CuZnAlAs2 (Pmmm)

CuZnAlAs2 was built from CuPbAlAs2 (Pmmm; itself a randomly generated crystal) by replacing Pb by Zn.

How was it computed?
We optimised the atoms and lattice with plane-wave PBE in GPAW, keeping the symmetry. For comparison we relaxed it with the machine-learned potential SevenNet-l3i5 and LDA (VASP).

Computing times, on virtual CPUs of a shared Intel Xeon (Granite Rapids) server
Method | k-points | One run
PBE (GPAW) | 10×7×5 | 73 s on 2 CPUs
LDA (VASP) | 10×7×5 | not given
SevenNet-l3i5 | n/a | under 1 s on 1 CPU
One run is the wall time to compute the 5-atom cell from scratch, at fixed geometry with those k-points, plus any analysis of its bands, orbitals and charges, which differs between methods.

The cell's proportions changed by 39% as it relaxed. A machine-learned potential finds that this structure, once disturbed, distorts and gains at least 100 meV per atom. The density of states is a broadened average over interpolated bands, and can be 20% or more from the value at the Fermi level itself. In a related crystal, the density of states at E_F still moved on a denser k-mesh.

Where are the atoms?
data_CuZnAlAs2
_symmetry_space_group_name_H-M 'Pmmm'
_symmetry_Int_Tables_number 47
_cell_length_a 3.713
_cell_length_b 3.839
_cell_length_c 7.079
_cell_angle_alpha 90
_cell_angle_beta 90
_cell_angle_gamma 90
loop_
_atom_site_label
_atom_site_fract_x
_atom_site_fract_y
_atom_site_fract_z
Al1 0.5 0.5 0
Cu1 0.5 0.5 0.5
As1 0 0.5 0.254
Zn1 0 0 0.5

What is known of its stability?
At 0 K, SevenNet-l3i5 finds it unstable, with imaginary vibration in a supercell of 40 atoms (down to 76i cm⁻¹). In PBE it is unstable against its elements.

What does the calculation predict?
Formation energy (eV/atom): PBE gives 0.148, SevenNet-l3i5 gives 0.117, LDA gives 0.156
Volume per atom (Å³): PBE gives 20.18, SevenNet-l3i5 gives 20.46, LDA gives 18.54
Density of states at E_F (states/eV per atom): PBE gives 0.48, LDA gives 0.46

It has no band gap in PBE.